Relaxed structures: C2/c BiVO4(010) on Ibam Ba2ZnSb2(010)

2 cells of BiVO4(010) on 1 of Ba2ZnSb2(010), with [100] along [001]; the film is strained by −0.4% and −3.6% in the plane and +2.3% along its normal. The learned potential PET-MAD placed the film on the substrate, for up to three pairs of terminations. DFT then relaxed up to 6 Å on each side of the interface, with the rest of the substrate held and the rest of the film rigid, and the same atoms of each slab alone.

The interface (16 Ba, 16 Bi, 64 O, 16 Sb, 16 V and 8 Zn atoms), relaxed in r2SCAN+rVV10:
136
Lattice="6.9684 0 0 0 7.2047 0 0 0 64" pbc="T T F"
Ba 3.49 1.533 7.066
Ba 0.003 5.69 7.065
Sb 0.005 2.134 7.411
Sb 3.488 5.096 7.411
Zn 1.747 3.612 8.982
Zn 5.229 3.614 8.983
Sb 3.49 2.128 10.499
Sb 0.005 5.089 10.501
Ba 0.007 1.453 10.91
Ba 3.486 5.762 10.913
Ba 3.484 2.139 14.081
Ba 0 5.066 14.081
Sb 0 1.48 14.454
Sb 3.484 5.725 14.454
Zn 1.742 0 16.02
Zn 5.226 0 16.02
Sb 3.484 1.48 17.585
Sb 0 5.725 17.585
Ba 0 2.139 17.959
Ba 3.484 5.066 17.959
Ba 3.484 1.464 21.168
Ba 0 5.741 21.168
Sb 0 2.123 21.541
Sb 3.484 5.082 21.541
Zn 1.742 3.602 23.107
Zn 5.226 3.602 23.107
Sb 3.484 2.123 24.672
Sb 0 5.082 24.672
Ba 0 1.464 25.046
Ba 3.484 5.741 25.046
Ba 3.485 2.108 28.284
Ba 0.001 5.075 28.282
Sb 0.005 1.452 28.646
Sb 3.481 5.731 28.645
Zn 5.228 7.193 30.23
Zn 1.743 7.192 30.253
Sb 3.497 1.451 31.798
Sb 6.959 5.73 31.797
Ba 0.004 2.101 32.15
Ba 3.484 5.078 32.15
O 1.281 1.617 34.463
O 5.699 2.196 34.474
O 4.758 4.984 34.475
O 2.206 5.558 34.462
Bi 3.498 1.728 35.258
Bi 6.959 5.467 35.264
V 6.964 1.85 35.54
V 3.494 5.341 35.539
O 3.845 6.921 36.244
O 6.616 0.279 36.259
O 0.342 3.359 36.338
O 3.154 3.844 36.355
O 2.06 1.435 37.263
O 4.938 2.132 37.266
O 5.524 5.067 37.267
O 1.431 5.763 37.262
Bi 1.742 3.601 38.228
V 5.224 3.601 38.169
V 1.74 7.203 38.187
Bi 5.226 7.204 38.233
O 0.395 0.382 39.162
O 6.552 3.237 39.166
O 3.895 3.967 39.165
O 3.082 6.821 39.163
O 4.82 1.413 40.283
O 2.147 2.188 40.285
O 1.336 5.016 40.283
O 5.632 5.79 40.285
Bi 6.966 1.797 41.249
Bi 3.482 5.399 41.249
V 3.483 1.798 41.262
V 6.967 5.4 41.262
O 3.099 0.371 42.17
O 3.871 3.224 42.171
O 6.583 3.974 42.17
O 0.387 6.826 42.171
O 5.611 1.423 43.23
O 1.355 2.172 43.232
O 2.127 5.025 43.23
O 4.839 5.774 43.232
V 1.739 3.6 44.14
V 5.223 7.202 44.14
Bi 1.738 0.001 44.153
Bi 5.222 3.603 44.153
O 3.885 0.388 45.114
O 3.076 3.212 45.115
O 0.401 3.99 45.114
O 6.56 6.815 45.115
O 1.336 1.413 46.198
O 5.632 2.188 46.2
O 4.82 5.016 46.198
O 2.147 5.79 46.2
Bi 3.482 1.797 47.164
V 6.967 1.798 47.177
V 3.483 5.4 47.177
Bi 6.966 5.399 47.164
O 6.583 0.371 48.085
O 0.387 3.224 48.086
O 3.099 3.974 48.085
O 3.871 6.826 48.086
O 2.127 1.423 49.145
O 4.839 2.172 49.147
O 5.611 5.025 49.145
O 1.355 5.774 49.147
Bi 5.222 0.001 50.068
Bi 1.738 3.603 50.068
V 5.223 3.6 50.055
V 1.739 7.202 50.055
O 0.401 0.388 51.029
O 6.56 3.212 51.031
O 3.885 3.99 51.029
O 3.076 6.815 51.031
O 4.804 1.398 52.155
O 2.158 2.201 52.157
O 1.32 5 52.155
O 5.642 5.803 52.157
V 3.48 1.795 53.13
Bi 6.965 1.796 53.109
Bi 3.481 5.398 53.109
V 6.965 5.398 53.13
O 3.105 0.335 54.012
O 3.857 3.255 54.019
O 6.589 3.937 54.012
O 0.373 6.857 54.019
O 5.555 1.493 55.011
O 1.402 2.093 55.015
O 2.071 5.095 55.011
O 4.886 5.695 55.015
V 1.737 3.595 55.911
Bi 5.215 3.592 55.884
Bi 1.731 7.194 55.884
V 5.221 7.198 55.911
O 3.903 0.28 56.879
O 3.063 3.312 56.876
O 0.419 3.882 56.879
O 6.548 6.914 56.876

The strained slab of C2/c BiVO4(010) alone (16 Bi, 64 O and 16 V atoms), relaxed in r2SCAN+rVV10:
96
Lattice="6.9684 0 0 0 7.2047 0 0 0 35.84" pbc="T T F"
O 1.328 1.515 6.699
O 5.648 2.078 6.698
O 4.812 5.118 6.699
O 2.164 5.68 6.698
V 0.003 1.797 7.661
Bi 3.486 1.798 7.69
Bi 0.001 5.4 7.69
V 3.487 5.4 7.661
O 6.642 0.292 8.562
O 0.333 3.304 8.56
O 3.157 3.894 8.562
O 3.817 6.906 8.56
O 2.123 1.467 9.55
O 4.85 2.133 9.552
O 5.607 5.069 9.55
O 1.366 5.735 9.552
V 5.228 3.602 10.431
V 1.744 7.204 10.431
Bi 5.228 -0.001 10.457
Bi 1.744 3.602 10.457
O 0.424 0.401 11.408
O 6.548 3.204 11.41
O 3.909 4.003 11.408
O 3.063 6.806 11.41
O 4.824 1.416 12.544
O 2.152 2.19 12.546
O 1.34 5.018 12.544
O 5.636 5.793 12.546
Bi 0.002 1.8 13.51
V 3.487 1.8 13.523
V 0.003 5.403 13.523
Bi 3.486 5.402 13.51
O 3.103 0.374 14.431
O 3.875 3.226 14.432
O 6.587 3.976 14.431
O 0.391 6.829 14.432
O 5.615 1.425 15.491
O 1.359 2.175 15.493
O 2.131 5.028 15.491
O 4.843 5.777 15.493
Bi 1.742 0.003 16.414
V 5.227 0 16.401
V 1.743 3.603 16.401
Bi 5.226 3.606 16.414
O 3.889 0.39 17.376
O 3.08 3.215 17.377
O 0.405 3.992 17.376
O 6.564 6.817 17.377
O 1.34 1.416 18.46
O 5.636 2.19 18.461
O 4.824 5.018 18.46
O 2.152 5.793 18.461
V 0.003 1.8 19.438
Bi 3.486 1.8 19.425
Bi 0.002 5.402 19.425
V 3.487 5.403 19.438
O 6.587 0.374 20.346
O 0.391 3.226 20.347
O 3.103 3.976 20.346
O 3.875 6.829 20.347
O 2.131 1.425 21.407
O 4.843 2.175 21.408
O 5.615 5.028 21.407
O 1.359 5.777 21.408
V 1.743 0 22.316
Bi 5.226 0.003 22.329
Bi 1.742 3.606 22.329
V 5.227 3.603 22.316
O 0.405 0.39 23.291
O 6.564 3.215 23.292
O 3.889 3.992 23.291
O 3.08 6.817 23.292
O 4.809 1.4 24.416
O 2.162 2.203 24.419
O 1.324 5.003 24.416
O 5.646 5.806 24.419
Bi 0.001 1.799 25.37
V 3.484 1.798 25.391
V 0 5.4 25.391
Bi 3.485 5.401 25.37
O 3.109 0.337 26.273
O 3.861 3.258 26.28
O 6.593 3.94 26.273
O 0.377 6.86 26.28
O 5.559 1.495 27.272
O 1.406 2.095 27.276
O 2.075 5.098 27.272
O 4.89 5.698 27.276
Bi 5.22 3.595 28.145
Bi 1.735 7.197 28.145
V 1.741 3.598 28.172
V 5.225 7.2 28.172
O 3.907 0.282 29.14
O 3.068 3.315 29.137
O 0.423 3.885 29.14
O 6.552 6.917 29.137

The interface (16 Ba, 16 Bi, 64 O, 16 Sb, 16 V and 8 Zn atoms), relaxed in r2SCAN+rVV10:
136
Lattice="6.9684 0 0 0 7.2047 0 0 0 64" pbc="T T F"
Ba 3.49 1.533 7.066
Ba 0.003 5.69 7.064
Sb 0.005 2.134 7.411
Sb 3.488 5.096 7.41
Zn 1.747 3.612 8.981
Zn 5.229 3.614 8.983
Sb 3.49 2.128 10.499
Sb 0.005 5.089 10.5
Ba 0.007 1.453 10.909
Ba 3.486 5.762 10.913
Ba 3.484 2.139 14.081
Ba 0 5.066 14.081
Sb 0 1.48 14.454
Sb 3.484 5.725 14.454
Zn 1.742 0 16.02
Zn 5.226 0 16.02
Sb 3.484 1.48 17.585
Sb 0 5.725 17.585
Ba 0 2.139 17.959
Ba 3.484 5.066 17.959
Ba 3.484 1.464 21.167
Ba 0 5.741 21.167
Sb 0 2.123 21.541
Sb 3.484 5.082 21.541
Zn 1.742 3.602 23.106
Zn 5.226 3.602 23.106
Sb 3.484 2.123 24.672
Sb 0 5.082 24.672
Ba 0 1.464 25.045
Ba 3.484 5.741 25.045
Ba 3.498 2.134 28.276
Ba 0.016 5.074 28.275
Sb 0.009 1.464 28.639
Sb 3.51 5.751 28.638
Zn 1.758 0 30.216
Zn 5.248 0.003 30.249
Sb 3.486 1.507 31.766
Sb 0.043 5.71 31.763
Ba 0.018 2.137 32.153
Ba 3.513 5.083 32.157
O 6.575 0.848 34.431
O 3.972 6.372 34.436
O 0.279 3.425 34.514
O 3.342 3.788 34.512
Bi 3.643 1.549 35.178
Bi 0.009 5.633 35.218
V 0.083 2.047 35.521
V 3.56 5.149 35.529
O 1.614 1.433 36.135
O 2.051 5.74 36.195
O 5.579 2.207 36.418
O 5.069 4.986 36.38
O 3.935 0.307 37.306
O 3.194 3.33 37.297
O 0.475 3.872 37.295
O 6.703 6.885 37.311
Bi 1.837 0.002 38.31
V 5.319 0.006 38.286
V 1.836 3.61 38.29
Bi 5.319 3.6 38.29
O 5.672 1.401 39.223
O 1.493 2.186 39.205
O 2.181 5.042 39.2
O 4.968 5.825 39.229
O 3.191 0.383 40.295
O 3.963 3.236 40.294
O 6.675 3.985 40.295
O 0.479 6.839 40.294
Bi 0.09 1.814 41.217
V 3.575 1.811 41.204
V 0.091 5.414 41.204
Bi 3.574 5.417 41.217
O 4.912 1.424 42.179
O 2.237 2.201 42.178
O 1.428 5.026 42.179
O 5.721 5.803 42.178
O 0.499 0.399 43.264
O 6.656 3.227 43.262
O 3.984 4.001 43.264
O 3.172 6.829 43.262
V 1.835 0.009 44.241
Bi 5.318 0.008 44.228
Bi 1.834 3.611 44.228
V 5.319 3.611 44.241
O 4.935 2.185 45.149
O 1.451 5.787 45.149
O 2.223 1.435 45.15
O 5.707 5.037 45.15
O 6.675 0.383 46.211
O 0.479 3.236 46.209
O 3.191 3.985 46.211
O 3.963 6.839 46.209
V 0.091 1.811 47.119
Bi 3.574 1.814 47.132
Bi 0.09 5.417 47.132
V 3.575 5.414 47.119
O 1.428 1.424 48.094
O 5.721 2.201 48.093
O 4.912 5.026 48.094
O 2.237 5.803 48.093
O 3.984 0.399 49.179
O 3.172 3.227 49.177
O 0.499 4.001 49.179
O 6.656 6.829 49.177
Bi 1.834 0.008 50.143
Bi 5.318 3.611 50.143
V 5.319 0.009 50.156
V 1.835 3.611 50.156
O 5.707 1.435 51.065
O 1.451 2.185 51.064
O 2.223 5.037 51.065
O 4.935 5.787 51.064
O 3.192 0.435 52.168
O 3.962 3.188 52.167
O 6.676 4.037 52.168
O 0.478 6.79 52.167
Bi 0.093 1.811 53.105
V 3.577 1.812 53.098
V 0.093 5.414 53.098
Bi 3.577 5.414 53.105
O 4.965 1.416 54.048
O 1.481 5.019 54.048
O 2.188 2.205 54.052
O 5.672 5.808 54.052
O 0.376 0.376 55.009
O 6.785 3.234 55.026
O 3.86 3.978 55.009
O 3.3 6.836 55.026
V 1.832 0.009 55.947
Bi 1.836 3.6 55.934
V 5.316 3.611 55.947
Bi 5.321 7.202 55.934
O 2.119 1.363 56.878
O 5.012 2.275 56.887
O 5.603 4.965 56.878
O 1.527 5.878 56.887

The strained slab of C2/c BiVO4(010) alone (16 Bi, 64 O and 16 V atoms), relaxed in r2SCAN+rVV10:
96
Lattice="6.9684 0 0 0 7.2047 0 0 0 35.84" pbc="T T F"
O 6.692 0.572 6.681
O 3.207 4.176 6.681
O 0.364 3.233 6.794
O 3.848 6.836 6.794
Bi 3.647 1.696 7.698
V 0.113 1.807 7.679
Bi 0.163 5.298 7.698
V 3.597 5.41 7.679
O 1.607 1.341 8.528
O 5.091 4.943 8.528
O 5.66 2.102 8.688
O 2.176 5.704 8.688
O 3.953 0.363 9.557
O 3.245 3.171 9.614
O 0.469 3.966 9.557
O 6.729 6.774 9.614
V 5.346 0.004 10.538
V 1.862 3.606 10.538
Bi 5.338 3.587 10.532
Bi 1.854 7.19 10.532
O 5.707 1.389 11.475
O 1.452 2.235 11.458
O 2.222 4.991 11.475
O 4.936 5.837 11.458
O 3.2 0.38 12.576
O 3.973 3.234 12.575
O 6.684 3.983 12.576
O 0.488 6.836 12.575
Bi 0.099 1.812 13.497
V 3.584 1.809 13.484
V 0.1 5.411 13.484
Bi 3.583 5.414 13.497
O 4.921 1.421 14.46
O 2.246 2.198 14.459
O 1.437 5.023 14.46
O 5.731 5.801 14.459
O 0.509 0.396 15.545
O 6.666 3.224 15.543
O 3.993 3.999 15.545
O 3.181 6.827 15.543
V 1.844 0.006 16.521
Bi 5.327 0.006 16.509
Bi 1.843 3.608 16.509
V 5.328 3.609 16.521
O 2.232 1.432 17.431
O 4.944 2.182 17.43
O 5.716 5.035 17.431
O 1.46 5.785 17.43
O 6.684 0.38 18.491
O 0.488 3.234 18.49
O 3.2 3.983 18.491
O 3.973 6.836 18.49
V 0.1 1.809 19.399
Bi 3.583 1.812 19.412
Bi 0.099 5.414 19.412
V 3.584 5.411 19.399
O 1.437 1.421 20.375
O 5.731 2.198 20.374
O 4.921 5.023 20.375
O 2.246 5.801 20.374
O 3.993 0.396 21.46
O 3.181 3.224 21.458
O 0.509 3.999 21.46
O 6.666 6.827 21.458
Bi 1.843 0.006 22.424
V 5.328 0.006 22.436
V 1.844 3.609 22.436
Bi 5.327 3.608 22.424
O 5.716 1.432 23.346
O 1.46 2.182 23.345
O 2.232 5.035 23.346
O 4.944 5.785 23.345
O 3.201 0.432 24.449
O 3.971 3.185 24.447
O 6.685 4.035 24.449
O 0.487 6.788 24.447
Bi 0.102 1.809 25.386
V 3.586 1.809 25.379
V 0.102 5.412 25.379
Bi 3.587 5.411 25.386
O 4.974 1.414 26.328
O 2.197 2.203 26.333
O 1.49 5.016 26.328
O 5.681 5.805 26.333
O 0.385 0.373 27.29
O 6.794 3.231 27.307
O 3.869 3.976 27.29
O 3.31 6.833 27.307
V 1.841 0.006 28.227
Bi 1.845 3.597 28.214
V 5.325 3.609 28.227
Bi 5.33 7.199 28.214
O 2.128 1.36 29.158
O 5.021 2.273 29.167
O 5.612 4.962 29.158
O 1.537 5.875 29.167
